Relaxed structures from a DFT study of SiN(CH3)2 adsorbed on Mo/Si-terminated tetragonal MoSi2(110)

They can include metastable forms and reference structures, such as a clean host or a free molecule. Learned potentials proposed many of the starting structures, and made any amorphous part.

A slab (C2H6Mo28NSi57), relaxed in rev-vdW-DF2 with the first 42 atoms held:
94
Lattice="12.0174 0 0 -6.0044 10.4182 0 0 0 25" pbc="T T F"
Si 10.746 0.245 6
Mo 8.155 0.744 6
Si 5.564 1.243 6
Si 3.021 1.733 6
Mo 0.43 2.232 6
Si 9.857 2.732 6
Si 7.314 3.222 6
Mo 4.723 3.721 6
Si 2.132 4.22 6
Si -0.411 4.71 6
Mo -3.002 5.209 6
Si 6.424 5.708 6
Si 3.881 6.198 6
Mo 1.29 6.697 6
Si -1.301 7.197 6
Si -3.844 7.686 6
Mo 5.583 8.186 6
Si 2.992 8.685 6
Si 0.449 9.175 6
Mo -2.142 9.674 6
Si -4.733 10.173 6
Mo 0 0 8.274
Si 9.426 0.499 8.274
Si 6.884 0.989 8.274
Mo 4.293 1.488 8.274
Si 1.702 1.988 8.274
Si -0.841 2.477 8.274
Mo 8.585 2.977 8.274
Si 5.994 3.476 8.274
Si 3.451 3.966 8.274
Mo 0.86 4.465 8.274
Si -1.731 4.964 8.274
Si 7.744 5.454 8.274
Mo 5.153 5.953 8.274
Si 2.562 6.452 8.274
Si 0.019 6.942 8.274
Mo -2.572 7.441 8.274
Si 6.854 7.941 8.274
Si 4.312 8.431 8.274
Mo 1.721 8.93 8.274
Si -0.871 9.429 8.274
Si -3.413 9.919 8.274
Mo 8.153 0.746 10.51
Mo 0.431 2.238 10.505
Mo 4.724 3.728 10.521
Mo -2.998 5.205 10.51
Mo 1.288 6.697 10.509
Mo -2.145 9.672 10.51
Si 10.747 0.251 10.583
Si 5.562 1.242 10.562
Si 3.015 1.732 10.56
Si 9.86 2.728 10.564
Si 7.309 3.222 10.568
Si 2.138 4.218 10.566
Si -0.411 4.707 10.563
Si 6.423 5.704 10.587
Si 3.881 6.195 10.589
Si -1.288 7.192 10.559
Si -3.834 7.681 10.555
Mo 5.579 8.169 10.591
Si 2.982 8.686 10.554
Si 0.436 9.18 10.556
Si -4.733 10.178 10.585
Mo 0.007 0.04 12.743
Mo 4.29 1.494 12.708
Mo 8.584 2.973 12.716
Mo 0.861 4.457 12.711
Mo -2.54 7.425 12.701
Mo 1.689 8.942 12.699
Si 9.388 0.514 12.828
Si 6.895 0.993 12.807
Si 1.68 2 12.804
Si -0.817 2.483 12.804
Si 5.961 3.462 12.82
Si 3.478 3.946 12.821
Si -1.743 4.958 12.818
Si 7.798 5.442 12.796
Mo 5.151 5.941 12.841
Si 2.505 6.46 12.803
Si 0.051 6.941 12.833
Si -0.9 9.428 12.818
Si -3.371 9.922 12.835
Si 6.986 7.944 12.87
Si 4.192 8.483 12.871
Si 5.548 7.991 14.706
N 5.196 6.175 15.105
H 7.264 5.762 15.393
H 3.126 6.57 15.399
H 6.16 4.418 15.802
H 3.644 4.908 15.802
C 6.292 5.513 15.843
C 3.934 5.971 15.845
H 6.298 5.837 16.898
H 4.054 6.269 16.902

A slab (C2H6Mo28NSi57), relaxed in rev-vdW-DF2 with the first 42 atoms held:
94
Lattice="12.0174 0 0 -6.0044 10.4182 0 0 0 25" pbc="T T F"
Si 10.746 0.245 6
Mo 8.155 0.744 6
Si 5.564 1.243 6
Si 3.021 1.733 6
Mo 0.43 2.232 6
Si 9.857 2.732 6
Si 7.314 3.222 6
Mo 4.723 3.721 6
Si 2.132 4.22 6
Si -0.411 4.71 6
Mo -3.002 5.209 6
Si 6.424 5.708 6
Si 3.881 6.198 6
Mo 1.29 6.697 6
Si -1.301 7.197 6
Si -3.844 7.686 6
Mo 5.583 8.186 6
Si 2.992 8.685 6
Si 0.449 9.175 6
Mo -2.142 9.674 6
Si -4.733 10.173 6
Mo 0 0 8.274
Si 9.426 0.499 8.274
Si 6.884 0.989 8.274
Mo 4.293 1.488 8.274
Si 1.702 1.988 8.274
Si -0.841 2.477 8.274
Mo 8.585 2.977 8.274
Si 5.994 3.476 8.274
Si 3.451 3.966 8.274
Mo 0.86 4.465 8.274
Si -1.731 4.964 8.274
Si 7.744 5.454 8.274
Mo 5.153 5.953 8.274
Si 2.562 6.452 8.274
Si 0.019 6.942 8.274
Mo -2.572 7.441 8.274
Si 6.854 7.941 8.274
Si 4.312 8.431 8.274
Mo 1.721 8.93 8.274
Si -0.871 9.429 8.274
Si -3.413 9.919 8.274
Mo 8.157 0.744 10.491
Mo 0.435 2.24 10.525
Mo 4.717 3.723 10.508
Mo 9.013 5.207 10.548
Mo 1.289 6.688 10.545
Mo 5.589 8.181 10.505
Si 3.004 8.693 10.547
Mo -2.141 9.674 10.519
Si 10.748 0.237 10.557
Si 5.562 1.25 10.559
Si 3.014 1.733 10.567
Si 9.853 2.721 10.552
Si 7.301 3.213 10.551
Si 2.13 4.218 10.581
Si -0.416 4.714 10.616
Si 6.428 5.704 10.575
Si 3.879 6.199 10.564
Si -1.302 7.191 10.613
Si -3.844 7.686 10.581
Si 0.45 9.188 10.559
Si -4.726 10.17 10.56
Mo 4.278 1.494 12.712
Mo 8.538 2.926 12.695
Mo 5.145 5.952 12.715
Mo 1.771 8.981 12.692
Mo -5.992 10.407 12.708
Si 9.427 0.522 12.794
Si 6.877 0.969 12.788
Si 1.676 1.989 12.835
Si -0.84 2.422 12.793
Si 5.953 3.479 12.81
Si 3.464 3.956 12.818
Mo 0.839 4.445 12.834
Si 2.575 6.479 12.816
Mo -2.567 7.46 12.771
Si 6.833 7.931 12.82
Si 4.345 8.432 12.796
Si -0.895 9.469 12.833
Si -3.397 9.911 12.813
Si -1.865 4.786 12.877
Si 7.722 5.417 12.866
Si 0.129 7.148 12.856
Si -0.789 5.939 14.569
N 0.52 4.697 15.115
H -0.965 3.197 15.394
H 1.973 6.214 15.445
H 0.681 2.731 15.905
C -0.046 3.559 15.875
H 2.488 4.563 15.894
C 1.64 5.268 15.894
H -0.284 3.869 16.908
H 1.331 5.455 16.937

A slab (C2H6Mo28NSi57), relaxed in rev-vdW-DF2 with the first 42 atoms held:
94
Lattice="12.0174 0 0 -6.0044 10.4182 0 0 0 25" pbc="T T F"
Si 10.746 0.245 6
Mo 8.155 0.744 6
Si 5.564 1.243 6
Si 3.021 1.733 6
Mo 0.43 2.232 6
Si 9.857 2.732 6
Si 7.314 3.222 6
Mo 4.723 3.721 6
Si 2.132 4.22 6
Si -0.411 4.71 6
Mo -3.002 5.209 6
Si 6.424 5.708 6
Si 3.881 6.198 6
Mo 1.29 6.697 6
Si -1.301 7.197 6
Si -3.844 7.686 6
Mo 5.583 8.186 6
Si 2.992 8.685 6
Si 0.449 9.175 6
Mo -2.142 9.674 6
Si -4.733 10.173 6
Mo 0 0 8.274
Si 9.426 0.499 8.274
Si 6.884 0.989 8.274
Mo 4.293 1.488 8.274
Si 1.702 1.988 8.274
Si -0.841 2.477 8.274
Mo 8.585 2.977 8.274
Si 5.994 3.476 8.274
Si 3.451 3.966 8.274
Mo 0.86 4.465 8.274
Si -1.731 4.964 8.274
Si 7.744 5.454 8.274
Mo 5.153 5.953 8.274
Si 2.562 6.452 8.274
Si 0.019 6.942 8.274
Mo -2.572 7.441 8.274
Si 6.854 7.941 8.274
Si 4.312 8.431 8.274
Mo 1.721 8.93 8.274
Si -0.871 9.429 8.274
Si -3.413 9.919 8.274
Mo 8.156 0.752 10.511
Mo 0.425 2.24 10.509
Mo 4.723 3.724 10.504
Mo 9.015 5.206 10.504
Mo 1.296 6.69 10.509
Mo 5.582 8.178 10.511
Si 0.474 9.169 10.528
Si -4.758 10.179 10.528
Si 10.727 0.251 10.55
Si 5.564 1.246 10.604
Si 3.022 1.737 10.602
Si 9.856 2.739 10.568
Si 7.308 3.225 10.566
Si 2.136 4.215 10.565
Si -0.415 4.715 10.565
Si 6.43 5.705 10.566
Si 3.882 6.191 10.568
Si -1.301 7.193 10.603
Si -3.843 7.684 10.604
Si 3.011 8.679 10.55
Mo -2.142 9.674 10.579
Mo 11.967 0.012 12.687
Mo 8.584 3.009 12.714
Mo 0.86 4.465 12.713
Mo 5.154 5.921 12.714
Mo 1.771 8.918 12.687
Si 9.389 0.513 12.83
Mo 4.287 1.464 12.796
Si -0.833 2.483 12.816
Si 5.96 3.445 12.807
Si 3.474 3.93 12.81
Si -1.754 4.999 12.81
Si 7.778 5.485 12.807
Si 2.553 6.447 12.816
Si 0.087 6.929 12.85
Mo -2.567 7.464 12.798
Si 4.349 8.417 12.83
Si -0.672 9.391 12.78
Si -3.611 9.963 12.78
Si 6.949 0.99 12.864
Si 1.633 2.002 12.85
Si 6.789 7.941 12.865
Si -2.145 9.662 14.494
N -2.142 9.677 16.209
H 4.249 1.326 16.312
H -2.528 7.613 16.354
C 4.091 0.469 16.983
C -2.364 8.482 17.008
H 4.984 0.364 17.627
H 3.225 0.692 17.633
H -1.492 8.271 17.654
H -3.251 8.601 17.658

A slab (C2H6Mo28NSi57), relaxed in rev-vdW-DF2 with the first 42 atoms held:
94
Lattice="12.0174 0 0 -6.0044 10.4182 0 0 0 25" pbc="T T F"
Si 10.746 0.245 6
Mo 8.155 0.744 6
Si 5.564 1.243 6
Si 3.021 1.733 6
Mo 0.43 2.232 6
Si 9.857 2.732 6
Si 7.314 3.222 6
Mo 4.723 3.721 6
Si 2.132 4.22 6
Si -0.411 4.71 6
Mo -3.002 5.209 6
Si 6.424 5.708 6
Si 3.881 6.198 6
Mo 1.29 6.697 6
Si -1.301 7.197 6
Si -3.844 7.686 6
Mo 5.583 8.186 6
Si 2.992 8.685 6
Si 0.449 9.175 6
Mo -2.142 9.674 6
Si -4.733 10.173 6
Mo 0 0 8.274
Si 9.426 0.499 8.274
Si 6.884 0.989 8.274
Mo 4.293 1.488 8.274
Si 1.702 1.988 8.274
Si -0.841 2.477 8.274
Mo 8.585 2.977 8.274
Si 5.994 3.476 8.274
Si 3.451 3.966 8.274
Mo 0.86 4.465 8.274
Si -1.731 4.964 8.274
Si 7.744 5.454 8.274
Mo 5.153 5.953 8.274
Si 2.562 6.452 8.274
Si 0.019 6.942 8.274
Mo -2.572 7.441 8.274
Si 6.854 7.941 8.274
Si 4.312 8.431 8.274
Mo 1.721 8.93 8.274
Si -0.871 9.429 8.274
Si -3.413 9.919 8.274
Si 10.736 0.258 10.546
Mo 8.148 0.726 10.496
Mo 0.437 2.251 10.496
Si 9.867 2.719 10.546
Mo 4.728 3.72 10.525
Mo -2.993 5.203 10.531
Mo 1.29 6.697 10.508
Mo 5.574 8.192 10.531
Mo -2.147 9.675 10.525
Si 5.563 1.231 10.566
Si 3.022 1.745 10.566
Si 7.312 3.201 10.559
Si 2.142 4.227 10.561
Si -0.412 4.719 10.573
Si 6.43 5.714 10.604
Si 3.89 6.201 10.58
Si -1.309 7.194 10.58
Si -3.849 7.681 10.605
Si 2.993 8.676 10.573
Si 0.439 9.168 10.561
Si -4.731 10.194 10.559
Mo -0.033 0.084 12.691
Mo 4.293 1.488 12.713
Mo 8.618 2.893 12.691
Mo 0.885 4.501 12.711
Mo 1.696 8.894 12.711
Si 9.395 0.429 12.795
Si 6.909 0.956 12.803
Si 1.676 2.021 12.804
Si -0.81 2.547 12.795
Si 5.979 3.426 12.849
Si 3.503 3.996 12.838
Si 7.785 5.207 12.824
Mo 5.23 5.942 12.799
Si 2.577 6.451 12.804
Si 0.004 6.944 12.804
Mo -2.649 7.453 12.799
Si 6.813 8.188 12.824
Si -0.922 9.399 12.838
Si -3.398 9.969 12.848
Si -1.73 4.934 12.88
Si 4.311 8.461 12.88
Si 7.3 6.698 14.473
N 7.296 6.696 16.192
H 5.348 5.91 16.3
H -2.775 7.482 16.315
C 6.157 6.238 16.971
C -3.587 7.15 16.979
H 6.436 5.387 17.619
H -3.199 6.338 17.622
H 5.766 7.046 17.616
H -3.87 7.997 17.631

A slab (C2H6Mo28NSi57), relaxed in rev-vdW-DF2 with the first 42 atoms held:
94
Lattice="12.0174 0 0 -6.0044 10.4182 0 0 0 25" pbc="T T F"
Si 10.746 0.245 6
Mo 8.155 0.744 6
Si 5.564 1.243 6
Si 3.021 1.733 6
Mo 0.43 2.232 6
Si 9.857 2.732 6
Si 7.314 3.222 6
Mo 4.723 3.721 6
Si 2.132 4.22 6
Si -0.411 4.71 6
Mo -3.002 5.209 6
Si 6.424 5.708 6
Si 3.881 6.198 6
Mo 1.29 6.697 6
Si -1.301 7.197 6
Si -3.844 7.686 6
Mo 5.583 8.186 6
Si 2.992 8.685 6
Si 0.449 9.175 6
Mo -2.142 9.674 6
Si -4.733 10.173 6
Mo 0 0 8.274
Si 9.426 0.499 8.274
Si 6.884 0.989 8.274
Mo 4.293 1.488 8.274
Si 1.702 1.988 8.274
Si -0.841 2.477 8.274
Mo 8.585 2.977 8.274
Si 5.994 3.476 8.274
Si 3.451 3.966 8.274
Mo 0.86 4.465 8.274
Si -1.731 4.964 8.274
Si 7.744 5.454 8.274
Mo 5.153 5.953 8.274
Si 2.562 6.452 8.274
Si 0.019 6.942 8.274
Mo -2.572 7.441 8.274
Si 6.854 7.941 8.274
Si 4.312 8.431 8.274
Mo 1.721 8.93 8.274
Si -0.871 9.429 8.274
Si -3.413 9.919 8.274
Mo 8.15 0.745 10.525
Si 3.011 1.746 10.546
Mo 0.423 2.214 10.496
Mo 4.73 3.739 10.496
Si 2.142 4.207 10.546
Mo -2.997 5.208 10.525
Mo 1.3 6.691 10.531
Mo 5.583 8.186 10.508
Mo -2.151 9.68 10.531
Si 10.736 0.238 10.561
Si 5.566 1.264 10.559
Si 9.855 2.719 10.566
Si 7.315 3.234 10.566
Si -0.413 4.689 10.559
Si 6.434 5.715 10.561
Si 3.88 6.207 10.573
Si -1.295 7.202 10.604
Si -3.835 7.689 10.58
Si 2.983 8.682 10.58
Si 0.443 9.169 10.604
Si -4.732 10.164 10.573
Mo 4.259 1.572 12.691
Mo 8.585 2.976 12.713
Mo 0.893 4.381 12.691
Mo 5.178 5.989 12.711
Mo 5.988 10.382 12.711
Si 9.374 0.469 12.838
Si 6.898 1.039 12.848
Si 1.67 1.917 12.795
Si -0.816 2.444 12.804
Si 5.968 3.509 12.804
Si 3.483 4.035 12.795
Si -1.746 4.914 12.848
Si 7.796 5.484 12.838
Si 0.06 6.695 12.824
Mo -2.495 7.43 12.799
Si 6.869 7.939 12.805
Si 4.296 8.432 12.804
Mo 1.643 8.941 12.799
Si -0.912 9.676 12.824
Si 2.562 6.422 12.88
Si -3.414 9.949 12.88
Si -0.426 8.185 14.473
N -0.428 8.185 16.192
H -2.361 7.365 16.305
H 1.505 9.005 16.31
C -1.558 7.71 16.973
C 0.7 8.661 16.976
H -1.264 6.868 17.625
H 1.102 7.859 17.621
H -1.963 8.515 17.614
H 0.403 9.506 17.624
